Relaxed crystal structures

MgZnSi2As4 (I-4), relaxed in HSE06:
{"group": "I-4", "cell": {"a": 5.76, "c": 10.874}, "sites": [["Mg", "2a", 0, 0, 0], ["Zn", "2c", 0, 0.5, 0.25], ["Si", "2b", 0, 0, 0.5], ["Si", "2d", 0, 0.5, 0.75], ["As", "8g", 0.2236, 0.2434, 0.628]]}

MgCdSi2As4 (I-4), relaxed in HSE06:
{"group": "I-4", "cell": {"a": 5.913, "c": 10.83}, "sites": [["Mg", "2a", 0, 0, 0], ["Cd", "2c", 0, 0.5, 0.25], ["Si", "2b", 0, 0, 0.5], ["Si", "2d", 0, 0.5, 0.75], ["As", "8g", 0.211, 0.2534, 0.6229]]}

MgZnSi2P4 (I-4), relaxed in HSE06:
{"group": "I-4", "cell": {"a": 5.54, "c": 10.41}, "sites": [["Mg", "2a", 0, 0, 0], ["Zn", "2c", 0, 0.5, 0.25], ["Si", "2b", 0, 0, 0.5], ["Si", "2d", 0, 0.5, 0.75], ["P", "8g", 0.2185, 0.2425, 0.6284]]}

CaZnSi2As4 (I-4), relaxed in HSE06:
{"group": "I-4", "cell": {"a": 6.139, "c": 10.253}, "sites": [["Ca", "2a", 0, 0, 0], ["Zn", "2c", 0, 0.5, 0.25], ["Si", "2b", 0, 0, 0.5], ["Si", "2d", 0, 0.5, 0.75], ["As", "8g", 0.2027, 0.2316, 0.6343]]}

MgZnSi2Sb4 (I-4), relaxed in HSE06:
{"group": "I-4", "cell": {"a": 6.214, "c": 11.948}, "sites": [["Mg", "2a", 0, 0, 0], ["Zn", "2c", 0, 0.5, 0.25], ["Si", "2b", 0, 0, 0.5], ["Si", "2d", 0, 0.5, 0.75], ["Sb", "8g", 0.2305, 0.2423, 0.6283]]}

MgCdSi2P4 (I-4), relaxed in HSE06:
{"group": "I-4", "cell": {"a": 5.698, "c": 10.357}, "sites": [["Mg", "2a", 0, 0, 0], ["Cd", "2c", 0, 0.5, 0.25], ["Si", "2b", 0, 0, 0.5], ["Si", "2d", 0, 0.5, 0.75], ["P", "8g", 0.2051, 0.2532, 0.623]]}
